Relaxed point defects in TiB2O5 (P21/c)

Each is one defect in a periodic cell, named by the atoms that it adds and removes. Nearby atoms may have rearranged, and its site needn't be the most stable one. Unless it was free, the lattice is the bulk crystal's, which may come from another functional.

B in place of one O atom (B33O79Ti16, charge +3), loosely relaxed in r2SCAN:
128
Lattice="8.519 -6.7753 0.0764 -8.519 -6.7753 -0.0764 0.0436 -6.7753 -8.7936" pbc="T T T"
B 1.412 -18.867 -8.576
O 0.846 -17.598 -8.603
O -3.437 -10.903 -8.626
O 1.001 -10.823 -8.532
O 5.224 -10.8 -8.515
B -4.9 -10.95 -8.386
O -2.783 -15.081 -8.268
O 1.536 -15.157 -8.183
O 5.785 -15.095 -8.213
B -2.225 -11.728 -8.165
O 1.508 -8.3 -8.221
B 2.078 -11.726 -8.124
B 6.298 -11.69 -8.108
O -7.189 -12.823 -7.453
O -2.843 -12.835 -7.477
O 1.406 -12.849 -7.461
O 5.672 -12.817 -7.403
Ti -0.055 -16.205 -7.34
B -2.258 -14.144 -7.3
Ti 0.01 -9.475 -7.303
Ti 4.274 -9.48 -7.269
O -1.266 -17.917 -7.21
O -0.831 -14.156 -7.179
O -5.119 -14.087 -7.19
B 2.007 -14.146 -7.24
B 6.262 -14.131 -7.234
O -1.3 -11.15 -7.2
Ti -4.185 -9.301 -7.179
O -0.842 -7.377 -7.173
B 1.987 -7.368 -7.223
O 3.428 -14.131 -7.099
O 3.023 -11.224 -7.107
O 0.922 -17.46 -6.076
O -2.952 -14.573 -6.054
O 1.327 -14.525 -5.973
O -3.373 -10.768 -6.004
O 0.89 -10.796 -6.002
O 5.159 -10.77 -5.954
O -2.944 -7.786 -6.049
O 1.305 -7.817 -5.991
Ti -4.185 -12.881 -5.878
Ti 0.101 -12.842 -5.851
B -1.95 -10.76 -5.921
B 2.317 -10.771 -5.867
B 6.583 -10.761 -5.878
Ti 4.313 -12.81 -5.835
B -6.322 -10.627 -5.752
Ti 0.007 -6.155 -5.843
O -1.357 -16.223 -5.737
O 2.903 -9.452 -5.706
O -5.613 -9.432 -5.737
O -1.35 -9.447 -5.738
B -2.017 -15.095 -5.077
O -5.741 -11.705 -5.062
B -1.989 -8.322 -5.06
B 2.256 -15.043 -4.971
O -1.419 -11.722 -4.961
B 2.276 -8.316 -5.005
O 2.791 -11.72 -4.871
O 7.114 -11.744 -4.937
O -0.915 -14.222 -4.652
O -0.929 -7.437 -4.624
O 3.361 -7.421 -4.607
O 3.336 -14.18 -4.537
O -3.275 -12.897 -4.16
O -3.273 -6.13 -4.186
O 0.953 -6.151 -4.133
O 0.976 -12.961 -4.022
O -7.044 -8.659 -3.907
O -2.809 -8.644 -3.903
B -2.186 -12.013 -3.759
O 1.496 -8.604 -3.813
O 5.747 -8.586 -3.795
B -2.153 -5.272 -3.828
B 1.995 -11.995 -3.673
B 2.023 -5.281 -3.728
O 5.738 -10.848 -3.155
O 1.302 -10.873 -3.07
Ti -0.075 -14.367 -2.998
O -2.829 -10.896 -3.038
Ti -4.198 -7.5 -2.977
O 1.4 -4.141 -3.024
B -6.531 -9.595 -2.92
B -2.306 -9.557 -2.905
B 1.938 -9.593 -2.869
B 6.311 -9.53 -2.876
Ti 0.009 -7.47 -2.888
Ti 4.283 -7.434 -2.875
O -1.207 -12.535 -2.762
O -5.116 -9.597 -2.821
O 3.378 -9.65 -2.798
O -0.884 -9.5 -2.799
O 7.714 -9.525 -2.768
O -1.234 -5.723 -2.786
O 2.992 -5.796 -2.744
O 2.996 -12.386 -2.609
Ti 4.426 -10.857 -1.775
O -3.02 -9.085 -1.68
O -3.384 -6.09 -1.71
O 1.274 -9.151 -1.609
O 5.612 -9.208 -1.601
O 0.895 -6.228 -1.581
O 5.167 -6.244 -1.587
B -1.956 -6.14 -1.552
O 1.307 -2.365 -1.605
B -1.933 -12.984 -1.536
Ti -4.255 -10.854 -1.508
Ti -0.1 -10.783 -1.528
B -6.07 -6.162 -1.472
B 2.318 -6.238 -1.469
O -5.594 -7.479 -1.385
O -1.414 -7.454 -1.351
Ti 0.07 -4.094 -1.437
O 2.917 -7.562 -1.265
O 7.198 -7.52 -1.285
O 1.046 -12.744 -1.125
B -6.27 -8.622 -0.678
B -2.068 -8.578 -0.676
O -1.485 -12.012 -0.568
B 2.217 -8.676 -0.608
B 6.544 -8.645 -0.58
O -1.501 -5.178 -0.575
O 2.814 -5.258 -0.518
O -5.208 -9.519 -0.272
O -0.989 -9.47 -0.288
O -0.906 -2.749 -0.253
O 3.308 -9.66 -0.229
O -5.636 -5.267 -0.201

B in place of one O atom (B33O79Ti16, charge +5), loosely relaxed in r2SCAN:
128
Lattice="8.519 -6.7753 0.0764 -8.519 -6.7753 -0.0764 0.0436 -6.7753 -8.7936" pbc="T T T"
O -3.26 -10.805 -8.574
O 1.023 -17.514 -8.48
O 1.045 -10.812 -8.462
O 5.288 -10.82 -8.465
O -2.779 -15.081 -8.275
O 1.502 -15.028 -8.28
O 5.755 -15.043 -8.31
O 1.495 -8.283 -8.29
B -6.484 -11.698 -8.183
B -2.184 -11.708 -8.175
B 2.152 -11.706 -8.078
B 6.366 -11.702 -8.046
Ti 0.029 -16.07 -7.51
O -2.818 -12.838 -7.525
Ti -4.108 -9.446 -7.485
O -7.155 -12.786 -7.43
O 1.432 -12.802 -7.431
B -2.242 -14.154 -7.303
B 6.222 -14.154 -7.251
O -5.134 -14.084 -7.253
B 1.99 -14.112 -7.268
O 5.713 -12.798 -7.28
Ti 0.072 -9.47 -7.267
B 1.958 -7.354 -7.289
O -1.099 -17.929 -7.199
O -0.834 -14.247 -7.184
O -5.431 -11.213 -7.222
O -1.212 -11.232 -7.17
Ti 4.422 -9.511 -7.208
O -0.866 -7.462 -7.207
O 3.407 -14.17 -7.15
O 3.133 -11.246 -7.073
Ti -4.257 -12.917 -6.095
O -3.373 -10.747 -6.076
O -3.008 -7.913 -6.119
O 1.287 -7.898 -6.06
O -2.954 -14.486 -6.031
O 1.278 -14.519 -6.032
O 0.958 -10.78 -5.974
O 5.619 -10.22 -5.969
Ti 0.073 -12.767 -5.874
B -5.725 -10.778 -5.944
B -1.941 -10.769 -5.946
B 2.395 -10.765 -5.858
Ti -0.079 -6.325 -5.899
Ti 4.194 -13.016 -5.819
B 6.913 -10.757 -5.834
O -5.801 -9.467 -5.825
O -1.349 -9.472 -5.779
O 2.969 -9.455 -5.69
O -0.324 -16.664 -5.472
O -5.741 -11.783 -5.062
B -2.057 -8.404 -5.086
B 2.162 -15.093 -5.047
B 2.278 -8.344 -5.031
O -1.471 -5.109 -5.046
O -1.425 -11.678 -4.946
O 2.885 -11.721 -4.882
B -2.379 -14.309 -4.7
O -0.97 -7.523 -4.653
O 3.228 -14.285 -4.557
O -0.969 -14.127 -4.619
O 3.32 -7.398 -4.635
O -3.141 -13.038 -4.233
O -3.348 -6.234 -4.217
O 0.913 -6.204 -4.191
B 0.124 -16.564 -4.137
O 0.988 -12.87 -4.132
O 1.25 -15.485 -3.907
O -2.831 -8.689 -3.909
B -2.206 -11.979 -3.765
O 1.483 -8.626 -3.843
B -2.282 -5.308 -3.844
B 1.945 -5.293 -3.823
B 2.086 -11.988 -3.704
O 5.634 -8.482 -3.681
O 1.188 -4.045 -3.404
O 5.591 -10.891 -3.241
O -2.931 -10.925 -3.108
O 1.413 -10.879 -3.027
B 6.187 -9.614 -2.96
O 7.691 -9.625 -2.993
Ti -0.031 -14.009 -2.887
B -6.54 -9.63 -2.922
O -5.173 -9.643 -2.906
B -2.326 -9.614 -2.923
B 1.974 -9.561 -2.863
Ti -4.262 -7.51 -2.94
Ti -0.051 -7.511 -2.936
Ti 4.106 -7.459 -2.86
O -0.896 -9.612 -2.79
O -1.323 -5.783 -2.828
O 2.881 -5.651 -2.763
O 3.017 -12.504 -2.702
O -1.26 -12.447 -2.736
O 3.406 -9.526 -2.724
O -3.019 -9.139 -1.681
O -3.401 -6.158 -1.657
O 0.877 -12.906 -1.589
O 5.715 -9.387 -1.595
O 1.257 -9.129 -1.626
B -1.982 -6.182 -1.575
O 5.102 -6.204 -1.58
O 0.835 -6.043 -1.573
O 1.337 -2.556 -1.608
B -2.009 -12.971 -1.504
Ti -4.246 -10.855 -1.467
Ti 0.024 -10.856 -1.495
Ti 4.294 -10.887 -1.486
O -5.68 -7.547 -1.468
B -6.2 -6.187 -1.547
B 2.256 -6.11 -1.492
O -1.399 -7.497 -1.375
O 2.811 -7.456 -1.362
O 7.125 -7.533 -1.37
Ti 0.057 -4.18 -1.278
B -6.244 -8.683 -0.699
B -2.079 -8.603 -0.693
B 2.237 -8.61 -0.656
B 6.558 -8.682 -0.638
O -1.469 -5.232 -0.58
O -1.459 -12.067 -0.518
O -5.729 -5.273 -0.548
O 2.829 -5.234 -0.496
O -5.164 -9.535 -0.276
O -0.974 -9.49 -0.289
O 3.329 -9.49 -0.244
O -0.877 -2.744 -0.231

B in place of one O atom (B33O79Ti16, charge -1), loosely relaxed in r2SCAN:
128
Lattice="8.519 -6.7753 0.0764 -8.519 -6.7753 -0.0764 0.0436 -6.7753 -8.7936" pbc="T T T"
O -3.273 -10.806 -8.589
O 0.979 -10.798 -8.553
O 5.189 -10.832 -8.55
O 0.987 -17.58 -8.512
O -2.708 -15.119 -8.257
O 1.504 -15.039 -8.262
O 5.74 -15.078 -8.222
B -6.453 -11.687 -8.207
B -2.207 -11.7 -8.173
O 1.508 -8.298 -8.247
B 2.045 -11.686 -8.126
B 6.277 -11.689 -8.108
O -7.086 -12.811 -7.512
O -2.867 -12.828 -7.505
Ti -0.085 -16.126 -7.385
O 1.407 -12.803 -7.421
O 5.674 -12.823 -7.379
Ti -4.227 -9.457 -7.357
B -2.26 -14.12 -7.291
B 2.002 -14.123 -7.264
Ti 4.272 -9.467 -7.282
Ti 0.007 -9.442 -7.321
B 2.014 -7.359 -7.259
O -1.364 -17.849 -7.233
B 6.262 -14.15 -7.237
O -5.084 -14.146 -7.223
O -0.845 -14.07 -7.153
O -5.473 -11.176 -7.2
O -1.241 -11.197 -7.174
O -0.846 -7.423 -7.232
O 3.424 -14.11 -7.147
O 3.007 -11.168 -7.138
B 0.793 -17.62 -6.07
O -2.951 -7.807 -6.063
O -2.934 -14.561 -6.043
O 1.337 -14.566 -6.016
O -3.343 -10.768 -6.045
O 0.903 -10.726 -6.002
O 5.13 -10.702 -5.969
O 1.328 -7.814 -6.021
Ti -4.205 -12.856 -5.899
Ti 0.049 -12.838 -5.866
B -1.931 -10.76 -5.93
B -6.08 -10.731 -5.911
B 2.321 -10.739 -5.888
B 6.558 -10.727 -5.872
Ti 0.045 -6.153 -5.851
Ti 4.302 -12.86 -5.834
O -5.506 -9.41 -5.753
O -1.35 -9.444 -5.754
O -1.328 -16.208 -5.691
O 2.928 -9.436 -5.705
B -2.01 -8.333 -5.054
B -1.978 -15.079 -5.038
B 2.295 -15.072 -5.026
B 2.281 -8.317 -5.018
O -5.589 -11.7 -4.942
O -1.435 -11.703 -4.943
O 2.812 -11.7 -4.918
O 7.031 -11.71 -4.913
O -0.907 -14.187 -4.625
O 3.343 -14.17 -4.594
O -0.952 -7.46 -4.58
O 3.352 -7.422 -4.595
O -3.274 -12.922 -4.164
O -3.298 -6.147 -4.173
O 0.972 -12.912 -4.131
O 1.023 -6.162 -4.122
O -2.827 -8.671 -3.91
O -7.03 -8.638 -3.939
B -2.214 -12.022 -3.756
O 1.496 -8.646 -3.846
O 5.748 -8.621 -3.787
B -2.228 -5.236 -3.787
B 2.038 -12.011 -3.726
B 2.072 -5.254 -3.724
O -2.874 -10.906 -3.053
O 1.384 -4.12 -3.075
O 1.378 -10.899 -3.038
O 5.627 -10.896 -3.018
B -6.548 -9.585 -2.954
Ti 0.027 -14.245 -2.907
B -2.298 -9.581 -2.916
B 1.972 -9.592 -2.859
Ti -4.23 -7.475 -2.946
Ti 0.02 -7.486 -2.939
Ti 4.285 -7.475 -2.867
O -1.248 -12.521 -2.759
O -5.135 -9.596 -2.829
O -0.879 -9.579 -2.83
B 6.231 -9.594 -2.826
O -1.255 -5.727 -2.784
O -0.869 -2.842 -2.784
O 3.006 -12.513 -2.731
O 3.394 -9.602 -2.74
O 3.023 -5.726 -2.705
O -3.01 -9.095 -1.688
O -3.366 -6.204 -1.651
O 0.896 -12.992 -1.603
O 1.282 -9.139 -1.623
O 5.539 -9.149 -1.586
B -6.206 -6.19 -1.569
O 0.885 -6.176 -1.598
O 5.153 -6.235 -1.569
O 1.276 -2.358 -1.637
B -1.948 -12.985 -1.525
Ti -4.281 -10.869 -1.532
Ti -0.018 -10.851 -1.462
B -1.945 -6.187 -1.546
B 2.301 -6.189 -1.484
Ti 0.006 -4.104 -1.485
Ti 4.265 -10.861 -1.443
O -5.616 -7.504 -1.399
O -1.357 -7.497 -1.362
O 2.891 -7.506 -1.337
O 7.162 -7.525 -1.292
B -6.28 -8.623 -0.712
B -2.023 -8.628 -0.706
B 2.239 -8.618 -0.628
B 6.498 -8.637 -0.593
O -5.714 -5.234 -0.593
O -1.463 -5.237 -0.563
O -1.473 -12.05 -0.537
O 2.793 -5.248 -0.501
O -0.983 -9.566 -0.375
O -5.216 -9.519 -0.302
O 3.311 -9.515 -0.209
O -0.955 -2.752 -0.249

B in place of one O atom (B33O79Ti16, charge +2, atomic moments summing to 0.9 μB), loosely relaxed in r2SCAN:
128
Lattice="8.519 -6.7753 0.0764 -8.519 -6.7753 -0.0764 0.0436 -6.7753 -8.7936" pbc="T T T"
O 0.969 -10.805 -8.555
O 5.189 -10.815 -8.567
O -3.244 -10.75 -8.586
O 1.493 -15.005 -8.26
O -2.61 -15.142 -8.231
O 5.789 -15.011 -8.234
B -2.215 -11.683 -8.168
B 6.222 -11.679 -8.173
O 1.509 -8.346 -8.237
O 0.877 -17.749 -8.139
B -6.348 -11.788 -8.081
B 2.045 -11.68 -8.13
Ti -0.19 -15.739 -7.464
O -2.935 -12.811 -7.531
O -6.863 -12.938 -7.366
O 1.425 -12.783 -7.416
O 5.737 -12.767 -7.353
Ti -4.118 -9.377 -7.42
O -1.292 -17.706 -7.285
B -2.276 -14.064 -7.309
Ti 0.031 -9.494 -7.324
Ti 4.256 -9.507 -7.273
B 0.003 -18.241 -7.193
O -5.004 -14.381 -7.216
B 2.023 -14.083 -7.25
B 6.305 -14.098 -7.223
O -0.858 -13.935 -7.177
O -5.371 -11.209 -7.167
O -1.263 -11.192 -7.161
B 2.098 -7.519 -7.228
O -0.797 -7.389 -7.191
O 3.442 -14.105 -7.136
O 3.001 -11.129 -7.144
O -2.926 -7.79 -6.075
O -2.878 -14.522 -6.03
O 1.305 -14.519 -6.02
O 0.909 -10.772 -5.975
O -3.359 -10.654 -6.042
O 5.197 -10.669 -5.985
O 1.362 -7.962 -5.994
Ti -4.176 -12.999 -5.869
B 2.34 -10.774 -5.86
B -5.676 -10.745 -5.889
B -1.945 -10.718 -5.923
Ti 4.315 -12.875 -5.804
Ti 0.08 -12.75 -5.823
B 6.596 -10.66 -5.803
O -5.693 -9.417 -5.824
O -1.321 -9.423 -5.759
Ti 0.129 -6.342 -5.811
O -1.271 -16.153 -5.681
O 2.968 -9.52 -5.563
B 2.221 -15.054 -5.005
B -1.938 -15.044 -5.011
O -5.729 -11.7 -4.958
B -2.006 -8.336 -5.045
O 2.832 -11.782 -4.94
O -1.474 -11.667 -4.936
O 7.091 -11.691 -4.936
B 2.302 -8.396 -4.948
O 3.336 -14.22 -4.584
O -0.901 -14.136 -4.601
O -0.953 -7.471 -4.556
O 3.346 -7.435 -4.599
O -3.311 -12.911 -4.17
O -3.277 -6.142 -4.181
O 0.983 -12.916 -4.109
O 1.015 -6.168 -4.093
O -2.844 -8.672 -3.921
O -7.086 -8.636 -3.938
B -2.252 -11.994 -3.762
O 5.753 -8.593 -3.784
B -2.2 -5.213 -3.811
B 2.057 -12.025 -3.725
O 1.517 -8.608 -3.734
B 2.02 -5.225 -3.669
O -2.953 -10.904 -3.067
O 1.378 -10.887 -3.121
O 5.639 -10.875 -3.041
O 1.35 -4.108 -3.038
Ti 0.03 -14.236 -2.906
O -0.926 -9.667 -2.858
B -6.585 -9.563 -2.945
B -2.366 -9.593 -2.93
Ti -4.253 -7.462 -2.938
Ti 0.029 -7.429 -2.9
O -1.27 -12.466 -2.76
O -5.167 -9.569 -2.845
B 1.995 -9.624 -2.813
B 6.235 -9.575 -2.83
Ti 4.296 -7.491 -2.831
O -1.243 -5.69 -2.785
O 3.005 -12.492 -2.705
O 3.414 -9.633 -2.707
O 7.648 -9.589 -2.703
O 3.011 -5.708 -2.701
O -3.017 -9.087 -1.688
O -3.379 -6.152 -1.65
O 0.87 -12.933 -1.596
Ti -0.089 -10.862 -1.648
O 5.544 -9.128 -1.582
O 5.154 -6.262 -1.573
B -1.958 -6.155 -1.556
O 0.877 -6.193 -1.583
O 1.255 -2.324 -1.634
B -1.949 -12.983 -1.537
Ti -4.347 -10.851 -1.548
Ti 4.297 -10.863 -1.457
O 1.325 -9.304 -1.532
B -6.234 -6.156 -1.544
B 2.295 -6.199 -1.478
Ti -0.027 -4.076 -1.481
O -5.636 -7.47 -1.369
O -1.373 -7.479 -1.409
O 2.862 -7.531 -1.359
O 7.189 -7.503 -1.305
B -6.287 -8.62 -0.72
B -2.004 -8.623 -0.737
B 2.249 -8.635 -0.603
B 6.532 -8.611 -0.609
O -5.769 -5.176 -0.56
O -1.468 -5.235 -0.552
O -1.473 -12.035 -0.542
O 2.795 -5.264 -0.493
O -0.91 -9.524 -0.424
O -5.219 -9.528 -0.335
O -0.949 -2.74 -0.243
O 3.327 -9.483 -0.146

B in place of one O atom (B33O79Ti16, charge +4, atomic moments summing to 0.9 μB), loosely relaxed in r2SCAN:
128
Lattice="8.519 -6.7753 0.0764 -8.519 -6.7753 -0.0764 0.0436 -6.7753 -8.7936" pbc="T T T"
O -3.332 -10.887 -8.678
B -4.695 -10.785 -8.684
B 1.549 -18.797 -8.557
O 0.865 -17.588 -8.546
O 3.337 -16.268 -8.511
O 0.985 -10.824 -8.546
O 5.217 -10.781 -8.53
O -2.791 -15.06 -8.308
O 1.424 -15.043 -8.194
O 5.826 -15.045 -8.195
B -2.231 -11.749 -8.178
O 1.479 -8.319 -8.217
B 2.067 -11.708 -8.121
B 6.299 -11.658 -8.131
O -7.041 -12.808 -7.456
O -2.876 -12.824 -7.427
O 1.379 -12.803 -7.429
O 5.67 -12.778 -7.434
Ti -0.074 -16.202 -7.334
B -2.286 -14.141 -7.32
B 6.329 -14.037 -7.266
Ti 0.012 -9.487 -7.335
Ti 4.253 -9.462 -7.276
O -1.278 -17.888 -7.225
O -5.099 -14.217 -7.2
O -0.865 -14.153 -7.183
B 1.946 -14.101 -7.214
O -1.304 -11.16 -7.207
B 2.003 -7.404 -7.227
O -0.797 -7.287 -7.187
O 3.388 -14.06 -7.056
O 3.011 -11.194 -7.109
Ti -4.101 -8.995 -7.008
O -2.982 -14.644 -6.081
O -7.613 -10.75 -6.101
O -3.401 -10.523 -6.117
O -2.907 -7.72 -6.058
O 1.288 -14.51 -5.965
O 0.868 -10.776 -6.009
B -1.967 -10.7 -5.97
O 1.316 -7.808 -5.981
Ti 0.029 -12.814 -5.877
B 2.291 -10.758 -5.874
O 5.156 -10.785 -5.939
B 6.59 -10.776 -5.879
Ti 0.083 -6.118 -5.85
Ti -4.222 -13.059 -5.801
Ti 4.325 -12.713 -5.803
O -5.666 -9.437 -5.767
O -1.315 -9.414 -5.776
O -1.353 -16.243 -5.716
B -6.357 -10.639 -5.671
O 2.889 -9.464 -5.676
B -2.043 -15.128 -5.089
B -1.92 -8.306 -5.059
B 2.222 -15.026 -4.969
O -5.703 -11.701 -5.035
O -1.514 -11.69 -4.997
B 2.249 -8.347 -4.98
O -1.382 -4.998 -5.041
O 2.763 -11.723 -4.888
O -0.977 -14.21 -4.693
O 3.346 -14.214 -4.559
O 3.346 -7.471 -4.575
O -0.892 -7.427 -4.629
O -3.296 -12.941 -4.155
O -3.274 -6.116 -4.191
O 0.905 -12.938 -4.076
O 0.989 -6.153 -4.122
O -7.067 -8.65 -3.904
O -2.764 -8.664 -3.93
B -2.223 -12.018 -3.773
O 1.481 -8.617 -3.771
O 5.729 -8.605 -3.801
B -2.115 -5.273 -3.841
B 1.928 -12.006 -3.727
B 2.055 -5.296 -3.697
O 5.797 -10.859 -3.176
Ti -0.156 -14.393 -3.051
O -2.868 -10.913 -3.054
O 1.314 -10.887 -3.057
Ti -4.174 -7.593 -3
O 1.42 -4.15 -3.015
B -6.541 -9.589 -2.917
B -2.291 -9.594 -2.913
B 6.283 -9.541 -2.852
Ti 0.027 -7.467 -2.895
O -1.229 -12.547 -2.793
O 3.387 -9.657 -2.753
O -5.12 -9.573 -2.836
O -0.873 -9.561 -2.788
B 1.972 -9.61 -2.832
O 7.703 -9.508 -2.767
Ti 4.31 -7.524 -2.783
O -1.209 -5.742 -2.789
O 2.92 -12.53 -2.689
O 3.016 -5.828 -2.716
Ti 4.358 -11.14 -1.967
O -3.011 -9.103 -1.702
O -3.358 -6.253 -1.742
O 5.576 -9.149 -1.609
B -6.213 -6.335 -1.65
O 0.914 -6.254 -1.581
O 5.178 -6.272 -1.57
B -1.933 -6.203 -1.564
O 1.293 -2.385 -1.603
B -1.921 -12.982 -1.545
Ti -4.266 -10.859 -1.502
Ti -0.078 -10.784 -1.497
O 1.35 -9.223 -1.534
O -5.628 -7.516 -1.355
O -1.362 -7.501 -1.377
B 2.331 -6.246 -1.45
Ti 0.043 -4.109 -1.449
O 7.229 -7.508 -1.281
O 2.934 -7.574 -1.195
O 1.081 -12.703 -1.082
B -6.304 -8.665 -0.668
B -2.056 -8.592 -0.692
O -1.482 -11.987 -0.592
B 6.526 -8.642 -0.611
O -1.485 -5.261 -0.563
B 2.176 -8.613 -0.526
O 2.81 -5.26 -0.503
O -5.223 -9.533 -0.274
O -0.986 -9.483 -0.281
O -0.934 -2.771 -0.277
O -5.522 -5.073 -0.189

B in place of one Ti atom (B33O80Ti15, charge -1), loosely relaxed in r2SCAN:
128
Lattice="8.519 -6.7753 0.0764 -8.519 -6.7753 -0.0764 0.0436 -6.7753 -8.7936" pbc="T T T"
O 0.996 -17.532 -8.597
O -3.285 -10.776 -8.592
O 0.991 -10.842 -8.58
O 5.225 -10.839 -8.525
O 1.509 -15.031 -8.26
B -6.475 -11.688 -8.273
O -2.728 -15.127 -8.246
O 5.812 -15.063 -8.195
B -2.241 -11.714 -8.21
O 1.522 -8.382 -8.178
B 2.081 -11.706 -8.111
B 6.353 -11.664 -8.073
O -7.096 -12.83 -7.786
O -2.904 -12.836 -7.565
O 1.427 -12.802 -7.417
Ti 0.027 -9.635 -7.423
Ti -4.244 -9.459 -7.366
Ti 0.005 -16.263 -7.291
B -2.279 -14.114 -7.299
B 2.018 -14.119 -7.264
O 5.765 -12.814 -7.334
Ti 4.316 -9.485 -7.282
B 1.972 -7.253 -7.342
O -1.3 -17.811 -7.202
O -5.142 -14.076 -7.176
O -0.858 -14.068 -7.166
O 3.447 -14.108 -7.162
B 6.27 -14.145 -7.19
O -5.515 -11.169 -7.238
O -1.27 -11.242 -7.198
O 3.007 -11.155 -7.121
O -0.77 -7.478 -7.114
O 0.966 -17.218 -6.088
O -2.959 -7.827 -6.06
O -2.964 -14.509 -6.041
O 1.354 -14.544 -6.015
O -3.383 -10.822 -6.048
B -6.194 -10.701 -6.001
O 0.887 -10.738 -6.034
O 5.131 -10.7 -5.985
O 1.245 -7.645 -5.981
Ti 0.027 -12.879 -5.877
Ti -4.266 -12.829 -5.93
B -1.969 -10.809 -5.941
B 2.314 -10.712 -5.891
B -0.116 -7.378 -5.904
Ti 4.316 -12.828 -5.82
B 6.598 -10.72 -5.826
O -1.401 -9.502 -5.764
O -5.507 -9.418 -5.763
O 2.858 -9.372 -5.759
O -1.37 -16.151 -5.737
B -1.996 -15.06 -5.053
B -2.043 -8.385 -5.075
B 2.306 -15.061 -5.033
O -5.796 -11.721 -5.033
O -1.458 -11.739 -4.962
B 2.273 -8.293 -4.984
O 2.812 -11.644 -4.902
O 7.034 -11.584 -4.828
O -0.856 -7.503 -4.769
O -0.913 -14.18 -4.628
O 3.367 -14.162 -4.628
O 3.317 -7.409 -4.557
O -3.318 -12.902 -4.163
O 0.96 -12.885 -4.152
O -3.292 -6.12 -4.201
O 1.45 -8.715 -3.902
O -7.004 -8.588 -3.915
O -2.755 -8.614 -3.871
O 1.082 -6.264 -3.89
B -2.234 -12.024 -3.761
O 5.733 -8.621 -3.8
B -2.209 -5.203 -3.807
B 2.035 -12.008 -3.731
B 2.034 -5.229 -3.704
O -2.888 -10.889 -3.085
O 1.355 -4.087 -3.079
O 1.408 -10.908 -2.985
Ti 0.04 -14.222 -2.917
O 5.628 -10.894 -2.936
B -6.544 -9.558 -2.946
B -2.273 -9.586 -2.895
B 1.969 -9.584 -2.87
Ti -4.242 -7.467 -2.942
Ti 0.15 -7.386 -2.856
Ti 4.305 -7.446 -2.861
O 3 -12.574 -2.772
O -1.265 -12.519 -2.765
O -5.127 -9.567 -2.83
O -0.869 -9.632 -2.804
B 6.222 -9.573 -2.821
O -1.258 -5.787 -2.806
O 3.39 -9.572 -2.749
O 7.641 -9.598 -2.717
O 3.055 -5.611 -2.681
O -2.976 -9.117 -1.668
O 1.279 -9.057 -1.656
O -3.371 -6.255 -1.681
O 0.906 -13.008 -1.64
O 5.534 -9.081 -1.587
B -6.196 -6.19 -1.587
B -1.953 -6.221 -1.564
O 1.284 -2.354 -1.62
B -1.928 -12.966 -1.513
Ti -4.254 -10.859 -1.53
Ti -0.026 -10.827 -1.474
Ti 4.259 -10.817 -1.457
O 5.173 -6.217 -1.547
O 0.907 -6.11 -1.491
B 2.34 -6.125 -1.461
Ti -0.021 -4.109 -1.549
O 2.893 -7.46 -1.367
O -5.612 -7.49 -1.331
O -1.338 -7.491 -1.315
O 7.196 -7.501 -1.258
B -6.271 -8.634 -0.683
B -1.994 -8.626 -0.674
O -5.697 -5.151 -0.688
B 2.236 -8.574 -0.637
B 6.514 -8.609 -0.6
O -1.501 -5.216 -0.611
O -1.436 -12.022 -0.532
O 2.856 -5.248 -0.455
O -5.195 -9.531 -0.305
O -0.939 -9.526 -0.32
O -0.955 -2.78 -0.29
O 3.321 -9.457 -0.218
